Relaxed surfaces of Ba4Nb14O23 (Cmmm)

Miller indices refer to the conventional cell with roughly a = 12.5 Å, b = 20.8 Å, c = 4.1 Å. A slab's termination, or an adsorbate's site, needn't be the most stable one. Unless it was free, the lattice is the bulk crystal's, which may come from another functional.

A (110) slab (8 Ba, 28 Nb and 46 O atoms), relaxed in RPBE with the first 42 atoms held:
82
Lattice="8.3987 0 0 0 12.2999 0 0 0 28.0285" pbc="T T F"
O 2.1 4.506 6.93
O 6.299 4.506 6.93
O 2.1 1.546 7.674
O 6.299 1.546 7.674
Ba 0 5.996 7.769
Ba 4.199 5.996 7.769
Nb 2.1 3.285 8.331
Nb 6.299 3.285 8.331
O 0 3.347 8.579
O 4.199 3.347 8.579
O 2.1 7.944 8.75
O 6.299 7.944 8.75
Ba 0 0.589 9.092
Ba 4.199 0.589 9.092
O 2.1 5.065 9.603
O 6.299 5.065 9.603
Nb 2.1 9.579 9.842
Nb 6.299 9.579 9.842
O 0 9.789 9.807
O 4.199 9.789 9.807
O 2.1 2.21 10.318
O 6.299 2.21 10.318
O 0 6.82 10.534
O 4.199 6.82 10.534
Nb 2.1 6.93 10.599
Nb 6.299 6.93 10.599
O 2.1 11.597 10.908
O 6.299 11.597 10.908
Ba 0 3.994 11.332
Ba 4.199 3.994 11.332
Nb 0 8.627 11.617
Nb 4.199 8.627 11.617
O 0 1.101 11.98
O 4.199 1.101 11.98
Nb 2.1 1.057 12.054
Nb 6.299 1.057 12.054
O 2.1 5.78 12.358
O 6.299 5.78 12.358
O 0 10.492 12.734
Nb 2.1 10.508 12.744
O 4.199 10.492 12.734
Nb 6.299 10.508 12.744
O 2.1 2.887 13.139
O 6.299 2.885 13.139
Nb 2.1 7.613 13.364
Nb 6.299 7.612 13.364
O 0 7.666 13.476
O 4.2 7.666 13.476
Nb 0 12.286 13.841
Nb 4.199 12.286 13.841
O 0 4.635 14.204
O 4.199 4.635 14.204
Nb 2.1 4.679 14.305
Nb 6.299 4.679 14.305
O 2.1 9.388 14.587
O 6.299 9.387 14.59
O 0 1.8 14.914
Nb 2.1 1.77 14.93
O 4.199 1.8 14.914
Nb 6.299 1.77 14.932
O 2.1 6.522 15.326
O 6.299 6.521 15.323
O 0 11.131 15.636
O 4.199 11.131 15.636
Nb 2.1 11.331 15.616
Nb 6.299 11.327 15.613
Ba 0 8.155 16.044
Ba 4.199 8.155 16.044
Nb 0 3.635 16.062
Nb 4.2 3.635 16.062
O 2.1 0.664 16.729
O 6.299 0.662 16.729
O 0 5.475 17.115
O 4.199 5.475 17.115
Nb 2.1 5.231 17.197
Nb 6.299 5.228 17.203
O 0 2.461 17.792
O 4.199 2.461 17.792
Nb 2.1 2.603 17.786
Nb 6.299 2.597 17.782
O 2.1 4.225 18.869
O 6.299 4.223 18.869

A (100) slab (8 Ba, 28 Nb and 46 O atoms), relaxed in r2SCAN:
82
Lattice="4.1536 0 0 0 20.8339 0 0 0 26.2918" pbc="T T F"
O 0 0 7.929
O 2.077 2.094 7.938
O 0 4.228 7.901
O 0 16.606 7.901
O 2.077 18.74 7.938
Nb 2.077 0 8.021
Nb 2.077 4.26 8.019
O 2.077 6.326 7.951
O 2.077 14.507 7.951
Nb 2.077 16.574 8.019
Ba 0 8.241 8.115
O 2.077 10.417 8.086
Ba 0 12.593 8.115
Nb 0 0 9.991
O 0 2.098 10.03
Nb 2.077 2.087 9.97
Nb 0 4.229 9.988
Nb 2.077 6.18 10.004
O 0 6.341 10.039
O 2.077 8.413 10.025
O 0 10.417 10.032
Nb 2.077 10.417 10.029
O 2.077 12.421 10.025
O 0 14.493 10.039
Nb 2.077 14.654 10.004
Nb 0 16.605 9.988
O 0 18.736 10.03
Nb 2.077 18.747 9.97
Nb 2.077 0 12.047
Nb 2.077 4.185 12.021
Nb 2.077 16.648 12.021
O 0 0 12.141
O 2.077 2.076 12.133
O 0 4.091 12.087
O 2.077 6.263 12.106
O 2.077 10.417 12.056
O 2.077 14.571 12.106
O 0 16.742 12.087
O 2.077 18.758 12.133
Ba 0 8.284 12.195
Ba 0 12.55 12.195
Ba 0 2.133 14.097
Ba 0 18.701 14.097
O 2.077 0 14.236
O 2.077 4.154 14.186
O 0 6.326 14.205
O 2.077 8.341 14.158
O 0 10.417 14.151
Nb 2.077 10.417 14.245
O 2.077 12.493 14.158
O 0 14.508 14.205
O 2.077 16.68 14.186
Nb 2.077 6.232 14.27
Nb 2.077 14.602 14.27
O 0 0 16.26
Nb 2.077 0 16.263
O 2.077 2.004 16.267
O 0 4.076 16.253
Nb 2.077 4.237 16.288
Nb 0 6.188 16.303
O 0 8.319 16.262
Nb 2.077 8.33 16.322
Nb 0 10.417 16.301
O 0 12.515 16.262
Nb 2.077 12.504 16.322
Nb 0 14.646 16.303
Nb 2.077 16.597 16.288
O 0 16.758 16.253
O 2.077 18.83 16.267
O 2.077 0 18.206
Ba 0 2.176 18.177
Ba 0 18.658 18.177
O 2.077 4.09 18.341
Nb 2.077 6.157 18.272
Nb 2.077 10.417 18.271
Nb 2.077 14.677 18.272
O 2.077 16.743 18.341
O 0 6.189 18.39
O 2.077 8.323 18.354
O 0 10.417 18.362
O 2.077 12.511 18.354
O 0 14.645 18.39

A (110) slab (4 Ba, 14 Nb and 23 O atoms), relaxed in r2SCAN with the first 19 atoms held:
41
Lattice="4.1536 0 0 0 12.1407 0 0 0 27.8792" pbc="T T F"
O 0 6.708 11.721
Nb 2.077 6.822 11.79
O 2.077 11.449 12.09
Ba 0 3.941 12.524
Nb 0 8.505 12.797
O 0 1.093 13.147
Nb 2.077 1.045 13.227
O 2.077 5.687 13.53
O 0 10.35 13.901
Nb 2.077 10.371 13.914
O 2.077 2.868 14.221
Nb 2.077 7.524 14.531
O 0 7.565 14.658
Nb 0 0 14.973
O 0 4.576 15.288
Nb 2.077 4.617 15.415
O 2.077 9.272 15.725
O 0 1.791 16.045
Nb 2.077 1.77 16.033
O 2.077 4.44 8.198
O 2.077 1.485 8.938
Ba 0 5.911 9.005
Nb 2.077 3.216 9.578
O 0 3.281 9.821
O 2.077 7.816 9.96
Ba 0 0.538 10.327
O 2.077 4.979 10.827
Nb 2.077 9.451 11.033
O 0 9.665 11.006
O 2.077 2.188 11.521
O 2.077 6.451 16.441
Nb 2.077 11.19 16.746
O 0 10.987 16.766
Nb 0 3.611 17.153
Ba 0 8.084 17.183
O 2.077 0.691 17.823
O 0 5.441 18.192
Nb 2.077 5.196 18.281
O 0 2.455 18.873
Nb 2.077 2.599 18.87
O 2.077 4.206 19.945

A (001) slab (12 Ba, 42 Nb and 69 O atoms), relaxed in r2SCAN with the first 41 atoms held:
123
Lattice="12.1407 0 0 -5.7352 10.7006 0 0 0 26.184" pbc="T T F"
Nb 7.524 0.442 12.054
O 2.868 0.752 12.054
Nb 10.371 1.059 12.054
O 5.687 1.443 12.054
Nb 1.045 1.747 12.054
O -0.692 2.884 12.054
Nb 6.822 3.184 12.054
O 2.171 3.627 12.054
Nb 9.57 3.861 12.054
O 4.91 4.328 12.054
O 7.82 5.006 12.054
Nb 3.203 5.35 12.054
O -1.415 5.695 12.054
O 1.495 6.373 12.054
Nb -3.165 6.84 12.054
O 4.234 7.073 12.054
Nb -0.417 7.517 12.054
O 7.097 7.817 12.054
Nb 5.36 8.954 12.054
O 0.718 9.258 12.054
Nb -3.965 9.641 12.054
O 3.537 9.948 12.054
Nb -1.118 10.259 12.054
Nb 0 0 14.13
O 7.565 0.315 14.13
O 10.35 1.072 14.13
O 1.093 1.826 14.13
Nb 8.505 2.176 14.13
Ba 3.941 2.449 14.13
O 6.708 3.252 14.13
O 9.702 3.884 14.13
Ba 0.297 4.63 14.13
O 3.203 5.35 14.13
Ba 6.109 6.07 14.13
O -3.296 6.816 14.13
O -0.303 7.449 14.13
Ba 2.464 8.252 14.13
Nb -2.1 8.524 14.13
O 5.312 8.875 14.13
O -3.944 9.628 14.13
O -1.159 10.386 14.13
O 2.8 0.72 7.557
O 5.82 1.375 7.617
O -0.688 2.808 7.557
O 7.943 4.921 7.617
O -1.538 5.779 7.617
O 7.093 7.893 7.557
O 0.585 9.326 7.617
O 3.606 9.981 7.557
Nb 7.608 0.459 7.947
Nb 10.454 1.01 7.918
Nb 6.853 3.165 7.947
Nb 9.594 3.778 7.947
Nb -3.189 6.922 7.947
Nb -0.448 7.535 7.947
Nb -4.049 9.691 7.918
Nb -1.202 10.241 7.947
Nb 1.075 1.797 7.963
O 4.897 4.336 8.018
O 1.509 6.364 8.018
Nb 5.33 8.904 7.963
O 2.179 3.64 8.052
Nb 3.203 5.35 8.122
O 4.226 7.06 8.052
Nb 0 0 9.873
O 7.583 0.273 9.92
O 10.359 1.067 9.932
O 1.101 1.84 9.936
Nb 8.536 2.158 9.903
Ba 3.956 2.473 9.937
O 6.71 3.251 9.924
O 9.747 3.888 9.92
Ba 0.311 4.655 9.937
Ba 6.095 6.046 9.937
O -3.342 6.813 9.92
O -0.305 7.45 9.924
Ba 2.449 8.228 9.937
Nb -2.131 8.543 9.903
O 5.304 8.861 9.936
O -3.953 9.634 9.932
O -1.178 10.427 9.92
O 3.203 5.35 10.022
O 2.86 0.761 16.167
O 5.686 1.432 16.23
O -0.68 2.88 16.167
O 7.829 5.013 16.23
O -1.424 5.688 16.23
O 7.086 7.821 16.167
O 0.72 9.268 16.23
O 3.546 9.94 16.167
Nb 7.54 0.463 16.259
Nb 10.376 1.056 16.274
Nb 1.046 1.748 16.29
Nb 6.835 3.176 16.282
O 2.165 3.616 16.258
Nb 9.559 3.836 16.259
O 4.929 4.317 16.268
O 1.476 6.384 16.268
Nb -3.154 6.864 16.259
O 4.241 7.084 16.258
Nb -0.429 7.524 16.282
Nb 5.359 8.953 16.29
Nb -3.971 9.644 16.274
Nb -1.134 10.238 16.259
Nb 3.203 5.35 16.374
Nb 0 0 18.202
O 7.661 0.306 18.232
Nb 8.541 2.155 18.203
Ba 3.979 2.308 18.2
O 9.755 3.804 18.232
Ba 0.155 4.598 18.2
O 3.203 5.35 18.246
Ba 6.251 6.103 18.2
O -3.35 6.897 18.232
Ba 2.426 8.392 18.2
Nb -2.135 8.546 18.203
O -1.256 10.395 18.232
O 10.389 1.049 18.313
O 1.104 1.844 18.263
O 6.776 3.211 18.301
O -0.371 7.489 18.301
O 5.301 8.856 18.263
O -3.983 9.652 18.313

A (111) slab (12 Ba, 42 Nb and 69 O atoms), relaxed in r2SCAN with the first 46 atoms held:
123
Lattice="12.1407 0 0 5.7352 11.4785 0 0 0 28.1993" pbc="T T F"
Nb 16.106 9.739 11.895
O 2.439 3.621 12.042
O 11.423 9.382 12.034
Nb 6.781 9.099 12.144
O 5.432 3.032 12.271
Ba 8.2 2.283 12.562
O 5.043 8.039 12.555
Nb 3.636 2.029 12.66
Nb 12.558 7.759 12.664
O 11.048 1.702 12.787
O 7.907 7.345 12.824
Nb 15.305 7.128 12.909
O 1.791 1 13.06
O 10.646 6.692 13.078
O 4.576 0.294 13.334
O 13.556 6.06 13.323
Nb 0 0 13.448
Nb 8.938 5.739 13.448
O 4.32 5.418 13.572
O 13.3 11.185 13.562
O 7.23 4.786 13.818
O 16.085 10.479 13.836
Nb 2.571 4.351 13.987
O 9.969 4.133 14.071
O 6.828 9.776 14.108
Nb 5.318 3.719 14.232
Nb 14.24 9.45 14.235
O 12.833 3.44 14.34
Ba 9.676 9.196 14.334
O 12.443 8.447 14.624
Nb 11.095 2.38 14.752
O 6.453 2.097 14.862
O 15.437 7.857 14.853
Nb 1.77 1.739 15
O 9.272 1.453 15.112
Ba 6.032 7.162 15.123
Nb 4.617 1.163 15.224
O 8.938 6.491 15.384
Nb 7.524 0.34 15.544
Ba 11.844 5.82 15.644
O 2.868 0.05 15.656
Nb 16.106 11.242 15.767
O 14.58 5.124 15.914
O 11.423 10.885 15.906
Nb 6.781 10.602 16.016
O 5.432 4.535 16.143
O 13.726 5.423 7.663
Ba 12.12 2.49 7.992
O 2.448 2.06 8.244
O 5.418 1.357 8.478
O 8.541 5.543 8.702
Ba 8.012 0.549 8.802
O 11.112 0.11 8.887
Nb 3.64 0.506 8.889
Nb 12.492 6.14 8.948
Nb 2.846 5.396 9.19
O 7.51 10.906 9.179
O 11.146 4.798 9.36
O 10.246 10.267 9.521
O 9.919 2.426 9.621
O 4.324 3.976 9.711
Nb 5.757 9.959 9.68
Nb 8.99 4.171 9.753
O 13.393 9.705 9.78
O 7.326 3.265 9.992
O 16.112 8.953 9.96
Nb 2.632 2.808 10.099
Nb 5.314 2.216 10.274
Ba 9.466 7.888 10.254
O 6.822 8.266 10.304
Nb 14.332 8.03 10.362
O 12.821 1.942 10.471
O 12.38 7.032 10.69
Nb 11.085 0.788 10.752
O 3.285 6.288 10.929
O 6.452 0.593 11.011
Nb 1.755 0.183 11.079
Ba 5.981 5.722 11.179
Nb 10.344 11.139 11.318
O 15.008 11.453 11.255
O 9.05 4.908 11.514
Nb 13.241 10.288 11.691
O 8.598 10.033 11.823
Ba 11.921 4.276 11.889
Ba 8.23 3.973 16.39
O 5.059 9.568 16.457
Nb 3.608 3.512 16.563
O 7.815 8.847 16.564
Nb 12.562 9.221 16.582
O 11.041 3.245 16.677
Nb 15.284 8.641 16.831
O 1.759 2.536 16.933
O 10.591 8.265 16.886
O 13.601 7.499 17.132
O 4.575 1.804 17.289
O 7.577 1.238 17.411
Nb 12.107 1.542 17.427
Nb 8.962 7.313 17.449
O 7.08 6.375 17.64
O 10.326 0.546 17.786
O 9.922 5.619 17.837
Nb 14.687 5.733 17.797
O 4.229 6.918 17.812
Nb 5.319 5.192 17.988
Nb 14.27 10.838 18.15
O 6.848 11.301 18.075
O 12.504 10.015 18.436
Ba 10.001 10.578 18.373
Nb 11.018 3.93 18.529
O 12.821 4.967 18.565
O 15.46 9.371 18.679
Nb 1.694 3.212 18.823
O 6.435 3.722 18.843
Ba 6.097 8.712 18.854
Nb 4.574 2.77 19.029
O 8.746 8.247 19.016
O 9.199 3.137 19.132
Nb 7.468 1.939 19.181
Nb 10.379 1.477 19.593
Nb 1.104 0.853 19.823
O 2.895 1.824 19.882
O 5.889 1.322 19.959
O 11.617 0.58 20.821

A (021) slab (12 Ba, 42 Nb and 69 O atoms), relaxed in r2SCAN with the first 50 atoms held:
123
Lattice="12.4712 0 0 -6.2356 11.2145 0 0 0 28.559" pbc="T T F"
Nb 2.036 0.769 12.174
O 4.228 0.769 12.174
Nb 6.236 0.769 12.174
O 8.244 0.769 12.174
Nb 10.436 0.769 12.174
Nb 0 5.474 12.534
O -2.08 5.336 12.589
O 2.08 5.336 12.589
O 6.236 5.333 12.59
O -4.117 10.057 12.943
O 0 10.135 12.911
O 4.117 10.057 12.943
Nb 6.236 10.068 12.938
O 0 3.477 13.33
Ba 4.125 3.511 13.317
Ba 8.346 3.511 13.317
Nb -4.243 8.093 13.725
O -2.076 8.139 13.707
Nb 0 8.065 13.737
O 2.076 8.139 13.707
Nb 4.243 8.093 13.725
Nb 0 1.538 14.103
O 2.128 1.538 14.103
O 6.236 1.538 14.103
O 10.343 1.538 14.103
Nb -1.992 6.198 14.481
Nb 1.992 6.198 14.481
O 4.159 6.152 14.499
Nb 6.236 6.226 14.47
O 8.312 6.152 14.499
Ba -2.11 10.78 14.89
Ba 2.11 10.78 14.89
O 6.236 10.814 14.876
O -2.119 4.235 15.264
Nb 0 4.224 15.268
O 2.119 4.235 15.264
O 6.236 4.156 15.295
O -4.156 8.956 15.617
O 0 8.958 15.616
O 4.156 8.956 15.617
Nb 6.236 8.817 15.673
Nb 2.036 2.308 16.032
O 4.228 2.308 16.032
Nb 6.236 2.308 16.032
O 8.244 2.308 16.032
Nb 10.436 2.308 16.032
O -2.08 6.874 16.447
O 2.08 6.874 16.447
O 6.236 6.872 16.448
Nb 0 7.013 16.392
O 0 5.678 7.986
O 2.055 3.681 8.81
O 10.416 3.681 8.81
Nb 0 3.871 8.773
O 0 1.858 9.476
Ba 3.844 1.886 9.559
Ba 8.627 1.886 9.559
Nb 0 6.423 9.751
Nb 4.469 6.507 9.944
Nb 8.002 6.507 9.944
O -2.131 6.598 9.852
O 2.131 6.598 9.852
O 2.138 0.022 10.297
O 10.333 0.022 10.297
Nb 0 0.048 10.359
O 6.236 0.002 10.396
O 4.231 4.538 10.356
O 8.24 4.538 10.356
Nb -1.987 4.672 10.525
Nb 1.987 4.672 10.525
Nb 6.236 4.72 10.76
O 6.236 9.326 11.01
Ba -2.103 9.271 11.113
Ba 2.103 9.271 11.113
O 6.236 2.631 11.364
Nb 0 2.662 11.376
O 2.135 2.717 11.462
O 10.336 2.717 11.462
O 0 7.449 11.742
O 4.155 7.47 11.671
O 8.316 7.47 11.671
Nb 6.236 7.415 11.761
Nb 0 0.359 16.849
O 2.117 0.406 16.827
O 10.354 0.406 16.827
O 6.236 0.458 16.877
O 0 5.05 17.19
Ba 4.209 5.115 17.158
Ba 8.262 5.115 17.158
Nb 0 9.508 17.538
Nb -4.266 9.672 17.688
Nb 4.266 9.672 17.688
O 6.236 3.201 17.818
O -2.005 9.716 17.929
O 2.005 9.716 17.929
O 2.146 3.123 17.976
O 10.326 3.123 17.976
Nb 0 3.159 18.062
Nb -1.99 7.671 18.242
Nb 1.99 7.671 18.242
O -4.151 7.708 18.276
O 4.151 7.708 18.276
Nb 6.236 7.717 18.535
O 0 1.2 18.822
Ba 3.98 1.107 18.994
Ba 8.491 1.107 18.994
O 6.236 5.689 19
Nb 0 5.773 19.089
O -2.046 6.033 19.469
O 2.046 6.033 19.469
O -4.208 10.55 19.458
O 4.208 10.55 19.458
Nb 6.236 3.76 19.625
Nb 6.236 10.31 19.571
O 4.22 3.873 19.709
O 8.251 3.873 19.709
Nb -2.082 3.985 19.787
Nb 2.082 3.985 19.787
O 6.236 1.995 20.215
O 6.236 8.503 20.279
Nb 0 2.214 20.567
O 1.808 2.681 21.184
O 10.663 2.681 21.184

A (111) slab (12 Ba, 42 Nb and 69 O atoms), relaxed in r2SCAN with the first 51 atoms held:
123
Lattice="12.1407 0 0 5.7352 11.4785 0 0 0 28.6974" pbc="T T F"
O 7.23 4.786 12.017
O 16.085 10.479 12.036
Nb 2.571 4.351 12.187
O 9.969 4.133 12.271
O 6.828 9.776 12.308
Nb 5.318 3.719 12.432
Nb 14.24 9.45 12.435
O 12.833 3.44 12.54
Ba 9.676 9.196 12.534
O 12.443 8.447 12.824
Nb 11.095 2.38 12.952
O 6.453 2.097 13.061
O 15.437 7.857 13.053
Nb 1.77 1.739 13.2
O 9.272 1.453 13.311
Ba 6.032 7.162 13.323
Nb 4.617 1.163 13.424
O 8.938 6.491 13.584
Nb 7.524 0.34 13.744
Ba 11.844 5.82 13.844
O 2.868 0.05 13.856
Nb 16.106 11.242 13.967
O 14.58 5.124 14.114
O 11.423 10.885 14.106
Nb 6.781 10.602 14.216
O 5.432 4.535 14.343
Ba 8.2 3.786 14.634
O 5.043 9.542 14.627
Nb 3.636 3.532 14.732
Nb 12.558 9.262 14.736
O 11.048 3.205 14.859
O 7.907 8.848 14.896
Nb 15.305 8.631 14.981
O 1.791 2.503 15.132
O 10.646 8.195 15.15
O 4.576 1.797 15.406
O 13.556 7.563 15.395
Nb 12.141 1.503 15.52
Nb 8.938 7.242 15.52
O 7.565 1.21 15.634
O 4.32 6.921 15.644
O 10.35 0.504 15.908
O 7.23 6.289 15.89
O 9.969 5.636 16.143
Nb 14.711 5.854 16.059
O 6.828 11.279 16.18
Nb 5.318 5.222 16.304
Nb 14.24 10.953 16.307
O 12.833 4.943 16.412
Ba 9.676 10.699 16.406
O 12.443 9.95 16.696
O 4.028 2.983 7.379
O 0.821 1.435 8.229
Nb 2.441 2.677 8.423
Nb 5.168 1.926 8.607
O 6.459 0.388 8.966
Nb 11.25 0.717 9.119
O 15.165 11.234 9.103
Nb 1.948 0.126 9.42
Ba 6.261 5.548 9.65
Nb 10.417 11.047 9.708
O 11.651 9.253 9.791
O 8.879 4.916 9.899
O 8.679 9.862 9.901
Nb 13.425 10.303 9.918
Ba 11.665 4.41 10.122
O 2.367 3.585 10.195
Nb 16.187 9.773 10.157
O 5.492 2.987 10.354
O 5.017 7.929 10.351
Nb 6.789 9.141 10.407
Nb 3.634 1.978 10.81
O 11.067 1.714 10.85
Ba 8.22 2.363 10.873
Nb 12.583 7.859 10.928
O 7.807 7.329 11.045
Nb 15.264 7.276 11.137
O 13.587 6.07 11.16
O 1.846 0.937 11.266
O 10.721 6.676 11.306
O 4.614 0.25 11.56
O 4.289 5.422 11.641
Nb 8.962 5.793 11.595
Nb 5.759 11.458 11.573
O 13.349 11.215 11.685
O 6.445 3.587 16.897
Nb 11.081 3.923 16.858
O 15.426 9.344 16.889
O 9.285 2.971 17.113
Nb 1.801 3.299 17.109
Nb 4.599 2.686 17.311
O 8.977 8.098 17.342
Ba 5.97 8.538 17.402
Nb 7.552 1.895 17.632
O 2.847 1.55 17.682
O 5.705 0.972 17.937
Nb 10.319 1.291 17.893
O 14.644 6.564 17.915
Ba 12.145 7.245 18.062
Nb 1.084 0.451 18.248
O 5.377 5.966 18.177
O 17.177 11.022 18.434
Nb 3.623 5.003 18.488
O 7.938 10.456 18.643
O 11.011 4.729 18.714
Ba 8.148 5.274 18.799
Nb 12.509 10.828 18.751
O 13.873 4.056 18.992
Nb 15.232 10.172 19
O 10.54 10.021 19.121
O 4.498 3.286 19.197
Nb 9.06 8.612 19.188
O 13.552 9.193 19.192
Nb 12.037 3.146 19.257
O 7.647 2.759 19.413
O 7.411 7.98 19.654
O 1.064 1.459 19.804
O 10.366 2.088 19.761
O 10.07 7.246 19.784
Nb 8.502 1.054 20.094
Ba 4.085 0.959 20.193
O 6.701 0.274 20.501
O 15.36 10.941 20.692

A (131) slab (12 Ba, 42 Nb and 69 O atoms), relaxed in r2SCAN with the first 46 atoms held:
123
Lattice="12.8315 0 0 -4.716 12.2696 0 0 0 26.618" pbc="T T F"
O 1.097 8.874 11.327
O 3.415 2.72 11.354
O 8.457 3.25 11.595
O 0.666 3.781 11.837
O -1.731 9.897 11.863
Nb 4.36 0.973 11.964
Nb 1.987 7.102 11.973
O 3.385 10.496 12.037
Ba 5.707 4.339 12.063
Nb 7.088 7.696 12.155
O 10.745 4.833 12.327
O 8.466 10.998 12.279
Nb 1.76 1.998 12.408
O 3.119 5.423 12.471
O 0.717 11.545 12.495
Nb 4.424 8.742 12.613
O 5.737 12.112 12.724
O 8.153 5.878 12.757
O 0.286 6.448 13.006
Nb 1.73 9.731 13.115
Ba 7.758 0.837 13.223
O 5.444 6.98 13.202
Nb 9.129 4.212 13.309
Nb 6.771 10.347 13.309
O -0.018 1.444 13.416
Ba -2.332 7.587 13.395
Nb -1.02 10.962 13.503
O 5.14 1.976 13.612
O 10.105 2.546 13.861
O 7.805 8.581 13.894
Nb -3.714 11.952 14.005
O 2.308 3.001 14.147
O -0.007 9.149 14.123
Nb 3.667 6.425 14.21
O 7.513 3.591 14.291
O 5.076 9.695 14.339
Nb 11.17 0.727 14.463
Nb 3.44 1.322 14.645
Ba -0.281 4.085 14.555
O -2.674 10.198 14.581
Nb 1.067 7.451 14.654
O 4.76 4.643 14.781
O 2.442 10.797 14.755
O 9.801 5.173 15.023
O 2.011 5.704 15.264
O -0.387 11.819 15.291
O 1.913 0.215 7.678
O -0.365 6.638 7.893
O 1.95 8.394 8.598
Ba 3.882 2.306 8.687
Nb 0.401 5.024 8.697
Nb -1.706 11.188 8.679
O 7.076 9.084 8.848
O -0.916 9.343 8.815
O 9.196 2.879 8.941
O 1.748 3.581 8.948
Nb 0.542 0.017 9.093
O 6.755 3.962 9.108
Nb 5.692 5.541 9.11
Nb 2.997 6.912 9.271
O 4.394 10.167 9.374
Nb 0.304 7.619 9.458
O 3.963 4.968 9.57
O -1.147 4.43 9.705
Nb 5.475 8.55 9.767
Ba 1.898 10.829 9.754
Ba 9.308 5.492 9.873
O 6.821 11.816 9.944
Nb 7.896 2.279 10.039
O 3.792 0.002 10.147
Nb -2.356 9.09 10.231
O 6.512 6.639 10.425
O 8.658 0.597 10.516
Nb 7.756 9.975 10.456
O 1.014 1.157 10.636
O 6.045 1.705 10.575
O -1.436 7.203 10.641
Nb 2.249 4.541 10.746
O 3.732 7.76 10.887
O 8.809 8.208 11.047
Nb 5.154 11.051 10.979
Ba 11.232 2.144 11.105
Nb -0.307 5.519 11.245
Nb -2.702 11.658 11.258
Nb 5.728 2.931 15.394
Nb 3.422 9.032 15.382
O 9.441 0.206 15.538
Ba 7.267 6.26 15.551
Nb 8.423 9.66 15.627
O 1.689 0.662 15.732
O -0.618 6.529 15.659
Nb 3.157 3.91 15.875
O 4.441 7.251 15.929
O 6.845 1.268 15.977
O 9.666 7.928 16.051
O 11.746 1.762 16.188
Nb 5.69 10.702 16.241
Nb 3.029 11.674 16.337
O 1.66 8.445 16.541
Ba 9.04 3.166 16.731
O 6.779 8.887 16.673
O 6.533 4.023 16.939
Nb -2.264 6.438 16.885
Nb 8.049 12.121 16.857
O 1.406 3.43 16.95
Ba -1.21 9.816 17.048
Nb 5.096 0.808 17.161
Nb 2.42 1.519 17.347
O -3.702 10.54 17.265
Nb -0.255 2.814 17.538
O 9.058 5.6 17.542
Nb 5.023 8.289 17.483
O -1.243 4.41 17.627
O 3.58 4.825 17.672
O 1.63 11.34 17.78
O 6.432 11.62 17.786
Nb 4.977 3.427 17.924
Ba 1.162 6.14 17.91
Nb 2.595 9.567 17.934
O 3.457 0.046 18.042
O -1.304 7.318 18.175
O 5.706 1.796 18.735
O 3.739 8.312 18.943
